Relaxed crystal structures

Pd6Au3Ga (P21/m), relaxed in r2SCAN:
{"group": "P2_1/m", "cell": {"a": 8.45, "b": 4.114, "c": 9.032, "beta": 95.57}, "sites": [["Pd", "2e", 0.0455, 0.25, 0.3913], ["Pd", "2e", 0.155, 0.25, 0.6897], ["Pd", "2e", 0.2167, 0.25, 0.9906], ["Pd", "2e", 0.4513, 0.25, 0.5988], ["Pd", "2e", 0.6551, 0.25, 0.2008], ["Pd", "2e", 0.8795, 0.25, 0.8272], ["Au", "2e", 0.3434, 0.25, 0.2902], ["Au", "2e", 0.5538, 0.25, 0.9034], ["Au", "2e", 0.7535, 0.25, 0.5084], ["Ga", "2e", 0.9358, 0.25, 0.1224]]}

SmPd2Ga (Pnma), relaxed in r2SCAN:
{"group": "Pnma", "cell": {"a": 7.478, "b": 7.082, "c": 5.665}, "sites": [["Sm", "4c", 0.0334, 0.25, 0.148], ["Pd", "8d", 0.1793, 0.0525, 0.5882], ["Ga", "4c", 0.3819, 0.25, 0.8517]]}

Pd5Ga3 (Pbam), relaxed in PBEsol:
{"group": "Pbam", "cell": {"a": 5.421, "b": 10.527, "c": 4.009}, "sites": [["Pd", "2a", 0, 0, 0], ["Pd", "4g", 0.0914, 0.2667, 0], ["Pd", "4h", 0.1898, 0.605, 0.5], ["Ga", "2c", 0, 0.5, 0], ["Ga", "4h", 0.1573, 0.8548, 0.5]]}

SmPdGa (Pnma), relaxed in r2SCAN:
{"group": "Pnma", "cell": {"a": 7.104, "b": 4.513, "c": 7.602}, "sites": [["Sm", "4c", 0.0206, 0.25, 0.1982], ["Pd", "4c", 0.2888, 0.25, 0.9065], ["Ga", "4c", 0.176, 0.25, 0.5781]]}

DyPd2Ga (Pnma), relaxed in r2SCAN:
{"group": "Pnma", "cell": {"a": 7.302, "b": 7.1, "c": 5.586}, "sites": [["Dy", "4c", 0.0298, 0.25, 0.1469], ["Pd", "8d", 0.1828, 0.0514, 0.5882], ["Ga", "4c", 0.3836, 0.25, 0.8554]]}
